Relaxed point defects in MgSiAl2N4 (I-42m)

Each is one defect in a periodic cell, named by the atoms that it adds and removes. Nearby atoms may have rearranged, and its site needn't be the most stable one. Unless it was free, the lattice is the bulk crystal's, which may come from another functional.

Mg in place of one N atom (Al20Mg11N39Si10, charge +2, atomic moments summing to 0.4 μB), loosely relaxed in r2SCAN:
80
Lattice="-4.4655 0 8.417 -8.931 4.4655 0 -6.6983 -6.6983 -4.2085" pbc="T T T"
N -12.278 -3.572 -3.161
Mg -15.367 -1.926 -2.75
Al -11.094 -4.508 -2.061
Al -13.039 -2.313 -2.068
Al -8.986 -2.155 -2.079
Al -11.148 0.023 -2.086
Al -6.841 -4.097 -2.036
N -14.593 -3.119 -1.172
N -7.642 -5.658 -1.138
N -3.2 -1.214 -1.081
N -10.159 -3.218 -1.025
N -5.688 -3.124 -0.999
N -12.06 -1.203 -0.984
N -7.686 -1.224 -1.044
N -10.132 1.266 -1.048
Mg -13.379 -4.427 -0.012
Si -15.59 -2.174 -0.002
Mg -13.379 0.041 -0.001
Mg -4.461 0.007 0.005
Si -6.628 2.192 -0.003
Si -11.154 2.251 -0.018
Mg -8.924 -4.454 0.059
Si -11.106 -2.226 0.067
Si -6.698 -2.169 0.061
Mg -8.909 -0.004 0.05
N -10.088 3.306 1.001
N -10.165 -5.721 1.118
N -12.145 -3.202 1.066
N -7.669 -3.201 1.083
N -14.626 -1.204 1.05
N -10.133 -1.249 1.124
N -5.693 -1.206 1.102
N -7.632 1.242 1.074
N -3.199 1.245 1.056
N -12.117 1.301 1.066
Al -11.161 -4.43 2.117
Al -17.8 -2.23 2.103
Al -13.396 -2.216 2.091
Al -4.463 -2.215 2.121
Al -15.621 0.025 2.125
Al -11.159 0.011 2.094
Al -2.291 0.012 2.102
Al -8.892 2.181 2.077
Al -8.903 -2.25 2.162
Al -6.668 0.006 2.151
N -12.478 -5.388 3.097
N -14.408 -3.453 3.108
N -16.862 -0.989 3.147
N -12.414 -0.973 3.106
N -9.905 1.002 3.107
N -9.914 -3.51 3.181
N -7.911 -0.989 3.183
N -3.465 -0.98 3.176
N -14.376 1.015 3.163
N -5.429 0.986 3.203
Si -13.437 -4.417 4.193
Mg -15.604 -2.214 4.192
Mg -11.168 -2.213 4.164
Si -13.389 -0.01 4.18
Si -8.943 0.003 4.178
Mg -11.128 2.23 4.191
Si -8.962 -4.544 4.285
Mg -6.701 -2.249 4.264
Si -4.445 0.004 4.257
N -12.522 -3.345 5.235
N -9.907 -0.99 5.246
N -12.346 0.936 5.214
N -7.983 1.05 5.195
N -9.888 3.51 5.205
N -7.978 -3.511 5.331
N -14.399 -0.94 5.27
N -5.415 -0.974 5.392
Al -6.831 0.068 6.228
Al -13.316 2.083 6.246
Al -8.932 -2.215 6.308
Al -11.133 -0.025 6.303
Al -8.94 2.262 6.286
N -10.139 1.222 7.321
N -12.06 3.149 7.308
Mg -4.798 -0.347 7.558

Mg in place of one N atom (Al20Mg11N39Si10, charge +4, atomic moments summing to 0.4 μB), loosely relaxed in r2SCAN:
80
Lattice="-4.4655 0 8.417 -8.931 4.4655 0 -6.6983 -6.6983 -4.2085" pbc="T T T"
N -12.324 -3.517 -3.153
Mg -15.425 -1.983 -2.734
Al -11.098 -4.511 -2.073
Al -8.978 -2.15 -2.096
Al -11.128 0.017 -2.099
Al -13.014 -2.468 -1.858
Al -6.984 -4.051 -1.822
N -14.616 -3.137 -1.163
N -7.637 -5.67 -1.142
N -7.668 -1.243 -1.058
N -3.201 -1.222 -1.079
N -10.137 1.268 -1.066
N -10.161 -3.21 -1.046
N -5.66 -3.146 -1.003
N -12.071 -1.192 -1.006
Si -15.596 -2.186 0.024
Mg -13.36 0.037 0.015
Mg -8.897 0.007 0.016
Mg -4.464 0.011 -0.004
Si -11.168 2.231 -0.02
Si -6.65 2.198 0.001
Mg -8.981 -4.453 0.09
Si -11.093 -2.214 0.06
Si -6.676 -2.155 0.062
N -12.148 -3.199 1.038
N -14.616 -1.212 1.043
N -10.112 3.287 1.011
N -10.172 -5.717 1.124
N -7.664 -3.211 1.056
N -10.131 -1.224 1.093
N -5.682 -1.205 1.101
N -7.638 1.242 1.073
N -3.204 1.249 1.054
N -12.119 1.293 1.072
Al -11.179 -4.438 2.099
Al -17.824 -2.242 2.096
Al -13.389 -2.221 2.096
Al -8.884 -2.185 2.104
Al -4.452 -2.213 2.123
Al -15.571 0.037 2.089
Al -11.16 0.011 2.098
Al -6.664 0.013 2.143
Al -2.323 -0.006 2.097
Al -8.915 2.148 2.071
N -12.454 -5.396 3.116
N -14.396 -3.456 3.123
N -9.921 -3.459 3.133
N -16.841 -0.989 3.128
N -12.409 -0.982 3.105
N -9.912 0.991 3.116
N -7.907 -0.983 3.176
N -3.471 -0.98 3.187
N -14.371 1.015 3.16
N -5.43 0.995 3.197
Si -8.791 -4.334 4.052
Si -13.427 -4.432 4.195
Mg -15.594 -2.219 4.199
Mg -11.167 -2.193 4.18
Mg -6.658 -2.205 4.246
Si -13.377 -0.01 4.174
Si -8.947 0 4.181
Mg -11.128 2.226 4.192
Mg -6.692 2.214 4.244
Si -4.45 0.007 4.257
N -12.457 -3.398 5.247
N -12.343 0.935 5.216
N -8.001 1.043 5.215
N -9.895 3.513 5.22
N -7.974 -3.51 5.297
N -9.901 -0.996 5.251
N -14.391 -0.948 5.257
N -5.418 -0.964 5.395
Al -6.844 0.06 6.23
Al -13.314 2.085 6.233
Al -8.932 -2.201 6.308
Al -11.124 -0.016 6.301
Al -8.945 2.262 6.304
N -10.149 1.237 7.336
N -12.072 3.174 7.331
Mg -4.853 -0.403 7.554

Mg in place of one N atom (Al20Mg11N39Si10, charge -2, atomic moments summing to 0.2 μB), loosely relaxed in r2SCAN:
80
Lattice="-4.4655 0 8.417 -8.931 4.4655 0 -6.6983 -6.6983 -4.2085" pbc="T T T"
Mg -15.348 -1.954 -3.983
N -12.285 -3.664 -3.154
Mg -13.715 -0.311 -2.295
Al -11.093 -4.527 -2.058
Al -7.06 -4.466 -2.076
Al -13.4 -2.595 -2.093
Al -9.009 -2.169 -2.084
Al -11.12 0.038 -2.121
N -5.654 -3.228 -1.053
N -12.177 -1.202 -1.063
N -7.676 -1.235 -1.085
N -10.164 1.276 -1.062
N -10.194 -3.203 -1.023
N -3.203 -1.243 -1.037
N -7.832 -5.727 -0.888
N -14.664 -3.378 -0.912
Si -15.641 -2.26 0.034
Si -11.187 -2.199 0.013
Si -6.649 -2.199 -0.032
Mg -8.912 0.039 -0.034
Mg -4.448 0.022 -0.01
Si -6.682 2.197 -0.014
Si -11.12 2.267 0.026
Mg -8.988 -4.429 0.149
Mg -13.348 0.014 0.186
N -7.634 -3.158 1.018
N -14.606 -1.269 1.046
N -10.172 -1.171 1.008
N -10.23 -5.732 1.068
N -12.157 -3.206 1.071
N -5.681 -1.21 1.055
N -7.682 1.236 1.065
N -3.188 1.205 1.083
N -12.102 1.285 1.105
N -10.127 3.25 1.076
Al -8.882 -2.126 2.007
Al -15.561 0.038 2.008
Al -11.163 -4.479 2.125
Al -13.41 -2.256 2.125
Al -17.886 -2.23 2.103
Al -4.447 -2.198 2.105
Al -11.139 -0.001 2.129
Al -6.675 0.019 2.104
Al -2.211 -0.019 2.133
Al -8.927 2.223 2.115
N -9.886 -3.341 2.907
N -16.765 -0.954 2.918
N -14.435 -3.482 3.139
N -12.397 -1.001 3.149
N -7.913 -0.965 3.135
N -14.358 1.003 3.108
N -12.416 -5.425 3.174
N -3.479 -0.997 3.16
N -9.911 0.974 3.161
N -5.449 0.973 3.172
Si -9.048 -4.565 3.842
Si -13.443 -4.457 4.206
Mg -11.132 -2.336 4.216
Mg -6.709 -2.257 4.189
Mg -15.726 -2.197 4.207
Si -13.394 0.005 4.187
Si -8.915 -0.009 4.21
Si -4.473 -0.023 4.22
Mg -11.159 2.228 4.209
Mg -6.678 2.163 4.312
N -7.978 -3.495 5.237
N -9.929 -0.999 5.24
N -14.414 -0.949 5.245
N -12.598 -3.366 5.265
N -5.463 -1.011 5.274
N -7.941 0.929 5.318
N -12.418 0.991 5.261
N -9.942 3.447 5.293
Al -8.913 -2.169 6.293
Al -11.167 -0.008 6.276
Al -8.948 2.214 6.305
Al -13.376 2.263 6.334
Al -6.658 -0.01 6.362
N -10.186 1.205 7.325
N -12.13 3.218 7.382

Al in place of one N atom (Al21Mg10N39Si10, charge +2), loosely relaxed in r2SCAN:
80
Lattice="-4.4655 0 8.417 -8.931 4.4655 0 -6.6983 -6.6983 -4.2085" pbc="T T T"
Mg -6.594 -6.578 -4.134
N -12.422 -3.509 -3.131
Al -13.624 -0.251 -2.289
Al -11.157 -4.498 -2.106
Al -8.949 -2.225 -2.131
Al -11.03 0.034 -2.133
Al -7.016 -4.466 -1.894
Al -13.417 -2.558 -1.886
N -5.619 -3.316 -1.145
N -10.208 -3.197 -1.091
N -7.649 -1.28 -1.118
N -12.208 -1.162 -1.141
N -10.154 1.274 -1.072
N -3.204 -1.242 -1.044
N -7.824 -5.778 -0.948
N -14.721 -3.388 -0.941
Mg -8.89 0.023 -0.067
Si -15.677 -2.297 0.044
Si -11.17 -2.205 -0.033
Si -6.663 -2.224 -0.045
Mg -4.462 0.014 -0.013
Si -6.717 2.215 -0.007
Si -11.131 2.251 0.01
Mg -9.039 -4.461 0.086
Mg -13.36 -0.012 0.242
N -12.196 -3.193 0.982
N -7.652 -3.22 0.964
N -14.657 -1.292 1.047
N -5.686 -1.264 1.017
N -10.183 -1.181 0.956
N -10.24 -5.736 1.066
N -7.693 1.23 1.054
N -3.219 1.229 1.068
N -12.107 1.276 1.09
N -10.143 3.249 1.065
Al -11.212 -4.452 2.043
Al -8.896 -2.138 1.962
Al -15.605 0.003 2.031
Al -17.896 -2.26 2.069
Al -13.422 -2.263 2.104
Al -4.456 -2.223 2.102
Al -11.139 -0.007 2.102
Al -6.688 -0.007 2.076
Al -2.274 -0.044 2.112
Al -8.963 2.177 2.1
N -9.935 -3.339 2.89
N -16.842 -0.978 2.992
N -14.405 -3.495 3.149
N -12.407 -1.006 3.109
N -7.931 -0.997 3.112
N -14.385 0.973 3.102
N -9.925 0.95 3.15
N -5.461 0.968 3.131
N -12.394 -5.431 3.155
N -3.502 -1.012 3.152
Si -9.024 -4.437 3.829
Si -13.423 -4.483 4.201
Mg -11.152 -2.265 4.178
Mg -15.682 -2.224 4.182
Mg -6.697 -2.248 4.17
Si -13.384 -0.005 4.17
Si -8.922 -0.019 4.193
Si -4.492 -0.029 4.199
Mg -11.17 2.208 4.191
Mg -6.718 2.116 4.276
N -14.377 -0.998 5.228
N -9.928 -1.003 5.239
N -12.431 -3.495 5.275
N -7.983 -3.524 5.271
N -5.476 -1.011 5.26
N -7.957 0.924 5.315
N -12.424 0.983 5.259
N -9.957 3.425 5.3
Al -8.894 -2.115 6.291
Al -11.16 0.004 6.275
Al -6.67 -0.016 6.338
Al -8.952 2.2 6.318
Al -13.384 2.264 6.309
N -10.2 1.229 7.354
N -12.155 3.248 7.388

Al in place of one N atom (Al21Mg10N39Si10, charge +4), loosely relaxed in r2SCAN:
80
Lattice="-4.4655 0 8.417 -8.931 4.4655 0 -6.6983 -6.6983 -4.2085" pbc="T T T"
N -12.359 -3.556 -3.194
Al -11.135 -4.536 -2.122
Al -8.985 -2.199 -2.138
Al -13.564 -0.16 -2.093
Al -11.006 0.027 -2.132
Al -7.079 -4.328 -1.957
Al -13.244 -2.634 -1.94
N -5.629 -3.344 -1.123
N -10.24 -3.185 -1.101
N -7.659 -1.305 -1.112
N -12.277 -1.16 -1.137
N -3.207 -1.243 -1.056
N -10.161 1.256 -1.072
N -7.739 -5.736 -1.043
N -14.671 -3.273 -1.048
Mg -9.033 -4.472 0.037
Si -15.661 -2.267 0.013
Si -11.171 -2.236 0.011
Si -6.704 -2.225 0.004
Mg -8.891 0.007 -0.035
Mg -4.468 0.015 -0.011
Si -11.144 2.241 0.004
Si -6.705 2.187 -0.037
Mg -8.939 4.449 0
Mg -13.367 -0.007 0.396
N -12.191 -3.213 1.007
N -7.693 -3.246 0.998
N -5.697 -1.272 1.022
N -10.194 -1.21 0.995
N -7.682 1.233 1.048
N -10.211 -5.724 1.062
N -14.686 -1.296 1.076
N -3.198 1.219 1.056
N -12.102 1.291 1.105
N -10.153 3.224 1.059
Al -8.925 -2.177 2.016
Al -11.205 -4.48 2.055
Al -17.894 -2.277 2.053
Al -13.432 -2.282 2.11
Al -4.453 -2.201 2.114
Al -15.635 -0.01 2.059
Al -11.129 0.015 2.116
Al -6.697 -0.01 2.08
Al -2.256 -0.047 2.091
Al -8.949 2.189 2.08
N -9.946 -3.433 3.046
N -14.412 -3.52 3.117
N -16.885 -1.01 3.086
N -12.428 -0.989 3.077
N -7.946 -1.015 3.117
N -14.405 0.978 3.094
N -9.904 0.973 3.144
N -5.464 0.971 3.131
N -12.383 -5.443 3.157
N -3.487 -0.989 3.151
Si -8.863 -4.355 3.937
Si -13.433 -4.486 4.176
Mg -15.64 -2.264 4.163
Mg -11.194 -2.219 4.167
Mg -6.662 -2.201 4.167
Si -13.394 0.003 4.155
Si -8.925 -0.013 4.185
Si -4.481 -0.015 4.2
Mg -11.173 2.208 4.181
Mg -6.728 2.132 4.261
N -12.485 -3.43 5.223
N -14.399 -0.992 5.209
N -9.946 -0.998 5.225
N -12.431 0.974 5.245
N -8.003 -3.522 5.276
N -5.46 -0.998 5.27
N -7.956 0.931 5.289
N -9.944 3.446 5.253
Al -8.924 -2.064 6.302
Al -11.176 -0.002 6.269
Al -6.678 -0.01 6.321
Al -13.381 2.245 6.295
Al -8.961 2.194 6.289
N -10.199 1.211 7.322
N -12.146 3.233 7.37

Al in place of one N atom (Al21Mg10N39Si10, charge +6), loosely relaxed in r2SCAN:
80
Lattice="-4.4655 0 8.417 -8.931 4.4655 0 -6.6983 -6.6983 -4.2085" pbc="T T T"
N -12.349 -3.562 -3.193
Al -11.118 -4.557 -2.128
Al -8.995 -2.185 -2.147
Al -10.984 0.003 -2.14
Al -13.521 -0.122 -1.956
Al -7.161 -4.223 -1.858
Al -13.146 -2.72 -1.847
N -7.711 -5.734 -1.067
N -5.624 -3.353 -1.112
N -14.664 -3.253 -1.066
N -10.241 -3.185 -1.105
N -7.664 -1.311 -1.109
N -3.214 -1.252 -1.071
N -12.283 -1.16 -1.124
N -10.174 1.252 -1.092
Mg -9.057 -4.476 0.048
Si -15.657 -2.269 0.017
Si -11.142 -2.263 0.038
Si -6.724 -2.192 0.035
Mg -8.89 0.022 -0.046
Mg -4.466 0.018 -0.014
Si -11.157 2.23 -0.002
Si -6.702 2.181 -0.033
Mg -13.345 -0.036 0.497
N -12.192 -3.218 1.003
N -7.703 -3.249 0.995
N -5.694 -1.267 1.03
N -10.197 -1.198 0.99
N -7.684 1.232 1.046
N -10.205 -5.727 1.068
N -14.693 -1.309 1.084
N -3.189 1.211 1.052
N -12.102 1.295 1.108
N -10.168 3.206 1.056
Al -11.21 -4.493 2.049
Al -17.899 -2.288 2.043
Al -8.92 -2.144 1.996
Al -15.619 -0.009 2.044
Al -13.435 -2.298 2.119
Al -4.443 -2.192 2.118
Al -2.255 -0.054 2.081
Al -11.127 0.028 2.125
Al -6.695 0.005 2.082
Al -8.947 2.19 2.068
N -9.962 -3.418 3.043
N -12.389 -5.44 3.147
N -14.413 -3.528 3.118
N -16.888 -1.014 3.09
N -12.435 -0.986 3.055
N -7.946 -1.016 3.118
N -14.413 0.98 3.087
N -9.899 0.979 3.138
N -5.462 0.975 3.135
N -3.482 -0.984 3.154
Si -8.749 -4.232 3.814
Si -13.393 0.002 4.141
Si -13.435 -4.491 4.178
Mg -15.634 -2.278 4.159
Mg -11.212 -2.2 4.163
Mg -6.618 -2.159 4.151
Si -8.938 -0.011 4.181
Si -4.475 -0.014 4.2
Mg -11.172 2.207 4.177
Mg -6.727 2.107 4.282
N -12.483 -3.423 5.219
N -14.403 -0.997 5.19
N -9.961 -0.993 5.216
N -12.431 0.964 5.231
N -9.944 3.447 5.247
N -8.074 -3.58 5.278
N -5.448 -0.988 5.283
N -7.973 0.932 5.284
Al -8.954 -2.034 6.301
Al -11.18 0.005 6.268
Al -6.694 -0.01 6.306
Al -13.373 2.228 6.275
Al -8.967 2.192 6.293
N -10.2 1.209 7.324
N -12.136 3.222 7.362
Mg -4.57 -0.12 8.312

Al in place of one N atom (Al21Mg10N39Si10, charge -2), loosely relaxed in r2SCAN:
80
Lattice="-4.4655 0 8.417 -8.931 4.4655 0 -6.6983 -6.6983 -4.2085" pbc="T T T"
N -12.342 -3.583 -3.113
Al -4.669 -4.637 -2.864
Al -8.985 -2.197 -2.072
Al -11.122 -4.485 -2.027
Al -6.837 -4.339 -1.996
Al -13.276 -2.348 -2.002
Al -11.06 0.023 -1.95
N -7.707 -1.195 -1.05
N -7.729 -5.684 -0.978
N -14.624 -3.273 -1.024
N -10.146 -3.238 -0.982
N -12.038 -1.258 -0.954
N -5.702 -3.107 -0.949
N -3.202 -1.148 -0.921
N -10.09 1.295 -0.947
Si -15.614 -2.241 -0.003
Si -6.696 -2.134 0.035
Mg -13.349 0.008 -0.031
Mg -8.898 0.041 0.048
Si -6.671 2.195 0.021
Si -11.123 -2.263 0.093
Mg -4.46 0.067 0.082
Si -11.12 2.286 0.062
Mg -8.937 -4.461 0.158
N -10.235 -5.784 0.935
N -7.635 -3.145 1.047
N -14.564 -1.254 0.995
N -12.197 -3.256 1.06
N -10.146 -1.191 1.062
N -5.71 -1.179 1.108
N -7.666 1.239 1.107
N -12.126 1.264 1.089
N -3.21 1.26 1.126
N -10.118 3.28 1.11
Al -11.224 -4.576 2.049
Al -17.933 -2.314 2.005
Al -8.884 -2.162 2.041
Al -15.542 0.024 1.974
Al -13.405 -2.248 2.113
Al -4.478 -2.236 2.095
Al -11.16 -0.02 2.118
Al -2.22 0.025 2.148
Al -8.911 2.239 2.122
Al -6.706 0.008 2.156
N -9.963 -3.403 2.734
N -16.78 -1.049 2.706
N -3.495 -1.02 3.12
N -14.384 0.974 3.135
N -9.902 0.961 3.14
N -12.51 -5.427 3.165
N -14.458 -3.436 3.164
N -12.39 -1.023 3.169
N -7.927 -1.008 3.185
N -5.482 0.974 3.166
Si -9.282 -4.847 3.462
Mg -11.024 -6.551 4.21
Si -13.465 -4.424 4.23
Mg -11.048 -2.411 4.208
Mg -15.8 -2.103 4.208
Si -4.514 -0.064 4.172
Si -13.396 -0.022 4.204
Si -8.933 -0.022 4.224
Mg -11.171 2.197 4.157
Mg -6.722 2.192 4.245
Mg -6.776 -2.347 4.287
N -9.925 3.408 5.203
N -12.524 -3.407 5.294
N -14.411 -0.95 5.292
N -9.923 -1.001 5.282
N -5.488 -1.033 5.278
N -12.416 0.986 5.254
N -7.955 0.954 5.294
N -7.819 -3.34 5.718
Al -11.174 0.002 6.296
Al -13.392 2.224 6.337
Al -8.948 2.23 6.31
Al -6.709 -0.01 6.356
Al -8.917 -2.108 6.459
N -10.166 1.213 7.353
N -12.125 3.139 7.362

Al in place of one N atom (Al21Mg10N39Si10, charge +3, atomic moments summing to 0.5 μB), relaxed in r2SCAN:
80
Lattice="-4.4655 0 8.417 -8.931 4.4655 0 -6.6983 -6.6983 -4.2085" pbc="T T T"
Mg -15.59 -2.189 -4.171
N -12.393 -3.531 -3.159
Al -13.588 -0.216 -2.17
Al -11.146 -4.515 -2.114
Al -8.967 -2.212 -2.135
Al -11.017 0.03 -2.134
Al -7.047 -4.394 -1.938
Al -13.338 -2.591 -1.918
N -5.619 -3.337 -1.136
N -10.221 -3.191 -1.095
N -7.652 -1.295 -1.115
N -12.233 -1.158 -1.132
N -3.206 -1.245 -1.053
N -10.157 1.265 -1.074
N -7.777 -5.759 -1.004
N -14.697 -3.34 -0.989
Mg -8.89 0.013 -0.053
Si -15.668 -2.284 0.026
Si -11.17 -2.217 -0.012
Si -6.681 -2.23 -0.021
Mg -4.466 0.014 -0.014
Si -11.137 2.246 0.006
Si -6.712 2.201 -0.021
Mg -9.032 -4.468 0.056
Mg -13.363 -0.009 0.327
N -12.192 -3.201 0.993
N -7.673 -3.234 0.981
N -5.69 -1.269 1.018
N -10.186 -1.196 0.977
N -7.689 1.23 1.05
N -10.223 -5.727 1.063
N -14.675 -1.294 1.063
N -3.209 1.224 1.06
N -12.103 1.285 1.099
N -10.148 3.235 1.061
Al -11.207 -4.462 2.048
Al -8.91 -2.159 1.99
Al -15.626 -0.005 2.049
Al -17.895 -2.265 2.062
Al -13.428 -2.272 2.106
Al -4.455 -2.213 2.109
Al -11.135 0.004 2.109
Al -6.691 -0.009 2.077
Al -2.266 -0.046 2.1
Al -8.956 2.18 2.092
N -9.941 -3.381 2.965
N -16.871 -0.99 3.046
N -14.411 -3.506 3.132
N -12.419 -0.997 3.092
N -7.937 -1.005 3.114
N -14.397 0.976 3.098
N -9.916 0.96 3.148
N -5.461 0.97 3.131
N -12.386 -5.436 3.156
N -3.494 -1 3.151
Si -8.944 -4.384 3.903
Si -13.429 -4.483 4.187
Mg -15.664 -2.244 4.174
Mg -11.175 -2.239 4.17
Mg -6.679 -2.223 4.169
Si -13.39 0 4.162
Si -8.923 -0.016 4.19
Si -4.485 -0.021 4.2
Mg -11.172 2.209 4.187
Mg -6.722 2.124 4.269
N -12.459 -3.459 5.245
N -14.388 -0.994 5.218
N -9.936 -1.002 5.233
N -7.998 -3.528 5.265
N -5.467 -1.003 5.264
N -7.957 0.928 5.303
N -12.427 0.978 5.252
N -9.953 3.438 5.276
Al -8.909 -2.093 6.293
Al -11.168 0 6.272
Al -6.674 -0.013 6.328
Al -8.958 2.198 6.303
Al -13.381 2.255 6.301
N -10.201 1.221 7.338
N -12.151 3.243 7.38

Al in place of one N atom (Al21Mg10N39Si10, charge +1, atomic moments summing to 0.4 μB), loosely relaxed in r2SCAN:
80
Lattice="-4.4655 0 8.417 -8.931 4.4655 0 -6.6983 -6.6983 -4.2085" pbc="T T T"
Mg -15.477 -2.081 -4.095
N -12.35 -3.581 -3.144
Al -13.787 -0.386 -2.522
Al -11.119 -4.522 -2.084
Al -8.984 -2.194 -2.11
Al -11.103 0.01 -2.111
Al -7.031 -4.382 -1.907
Al -13.319 -2.567 -1.931
N -10.189 -3.217 -1.051
N -5.672 -3.221 -1.071
N -12.158 -1.215 -1.089
N -7.683 -1.243 -1.095
N -3.217 -1.25 -1.052
N -10.176 1.266 -1.075
N -14.678 -3.359 -0.972
N -7.815 -5.743 -0.94
Si -15.649 -2.275 0.016
Si -11.159 -2.218 0.003
Si -6.675 -2.184 -0.021
Mg -8.915 0.035 -0.045
Mg -4.462 0.014 -0.011
Si -6.694 2.199 -0.008
Si -11.141 2.253 0.011
Mg -9.015 -4.461 0.131
Mg -13.36 0.001 0.112
N -12.183 -3.209 1.017
N -7.652 -3.187 0.994
N -14.618 -1.274 1.015
N -10.178 -1.184 0.995
N -5.695 -1.225 1.05
N -10.237 -5.752 1.079
N -7.688 1.232 1.059
N -3.204 1.215 1.067
N -12.124 1.271 1.082
N -10.14 3.246 1.064
Al -8.892 -2.133 1.987
Al -15.563 0.022 1.991
Al -11.214 -4.47 2.058
Al -17.878 -2.283 2.051
Al -13.417 -2.251 2.098
Al -4.463 -2.217 2.101
Al -11.157 -0.004 2.107
Al -6.688 0.005 2.101
Al -2.25 -0.031 2.122
Al -8.948 2.193 2.103
N -9.925 -3.361 2.882
N -16.791 -0.989 2.902
N -14.411 -3.493 3.131
N -12.413 -1.003 3.127
N -7.929 -0.993 3.135
N -14.386 0.985 3.111
N -9.922 0.957 3.147
N -12.396 -5.435 3.172
N -3.495 -1.008 3.153
N -5.458 0.972 3.157
Si -8.99 -4.497 3.752
Si -13.43 -4.467 4.205
Mg -11.155 -2.287 4.182
Mg -6.72 -2.269 4.197
Mg -15.689 -2.221 4.174
Si -13.399 -0.003 4.18
Si -8.929 -0.02 4.202
Si -4.49 -0.035 4.21
Mg -11.169 2.206 4.189
Mg -6.715 2.137 4.286
N -14.413 -0.976 5.235
N -9.935 -1.01 5.239
N -8.041 -3.564 5.271
N -12.504 -3.431 5.274
N -5.478 -1.019 5.268
N -7.952 0.924 5.311
N -12.428 0.985 5.259
N -9.932 3.423 5.266
Al -8.936 -2.16 6.31
Al -11.172 -0.003 6.274
Al -6.673 -0.02 6.347
Al -8.947 2.2 6.306
Al -13.388 2.255 6.32
N -10.194 1.217 7.335
N -12.139 3.234 7.388

Al in place of one N atom (Al21Mg10N39Si10, charge +5, atomic moments summing to 0.5 μB), loosely relaxed in r2SCAN:
80
Lattice="-4.4655 0 8.417 -8.931 4.4655 0 -6.6983 -6.6983 -4.2085" pbc="T T T"
N -12.35 -3.561 -3.198
Al -11.124 -4.55 -2.126
Al -8.993 -2.189 -2.144
Al -10.997 0.015 -2.132
Al -13.546 -0.146 -2.027
Al -7.137 -4.26 -1.892
Al -13.179 -2.697 -1.878
N -7.725 -5.736 -1.055
N -14.669 -3.263 -1.058
N -5.628 -3.348 -1.117
N -10.241 -3.185 -1.106
N -7.662 -1.31 -1.112
N -12.277 -1.164 -1.131
N -3.211 -1.249 -1.061
N -10.168 1.254 -1.08
Mg -9.048 -4.475 0.043
Si -15.66 -2.269 0.015
Si -11.158 -2.249 0.023
Si -6.713 -2.21 0.018
Mg -8.889 0.015 -0.041
Mg -4.467 0.016 -0.014
Si -11.151 2.236 0.002
Si -6.703 2.181 -0.036
Mg -13.352 -0.02 0.44
N -12.194 -3.216 1.004
N -7.701 -3.249 0.996
N -5.695 -1.27 1.025
N -10.197 -1.203 0.991
N -7.682 1.232 1.049
N -10.208 -5.725 1.066
N -14.689 -1.302 1.076
N -3.191 1.214 1.054
N -12.101 1.295 1.109
N -10.161 3.213 1.061
Al -11.21 -4.488 2.05
Al -17.898 -2.285 2.046
Al -8.92 -2.154 2.002
Al -15.621 -0.006 2.047
Al -13.434 -2.288 2.113
Al -4.448 -2.196 2.116
Al -2.255 -0.051 2.087
Al -11.129 0.023 2.121
Al -6.694 -0.004 2.081
Al -8.949 2.186 2.075
N -9.958 -3.421 3.042
N -14.412 -3.525 3.112
N -16.884 -1.013 3.087
N -12.433 -0.986 3.066
N -7.946 -1.015 3.119
N -14.41 0.981 3.093
N -9.901 0.974 3.144
N -5.462 0.974 3.134
N -12.384 -5.44 3.155
N -3.485 -0.986 3.154
Si -8.783 -4.269 3.857
Si -13.395 0.004 4.149
Si -13.436 -4.487 4.175
Mg -15.634 -2.273 4.158
Mg -11.206 -2.206 4.165
Mg -6.64 -2.177 4.161
Si -8.93 -0.012 4.186
Si -4.478 -0.015 4.202
Mg -11.173 2.206 4.179
Mg -6.731 2.116 4.274
N -12.487 -3.423 5.217
N -14.406 -0.993 5.198
N -9.953 -0.999 5.219
N -12.433 0.969 5.241
N -9.944 3.445 5.25
N -8.036 -3.547 5.277
N -5.455 -0.993 5.277
N -7.962 0.929 5.292
Al -8.939 -2.05 6.305
Al -11.178 -0.001 6.266
Al -6.685 -0.012 6.318
Al -13.379 2.238 6.288
Al -8.966 2.19 6.29
N -10.202 1.207 7.321
N -12.14 3.227 7.368
Mg -13.456 4.392 8.366
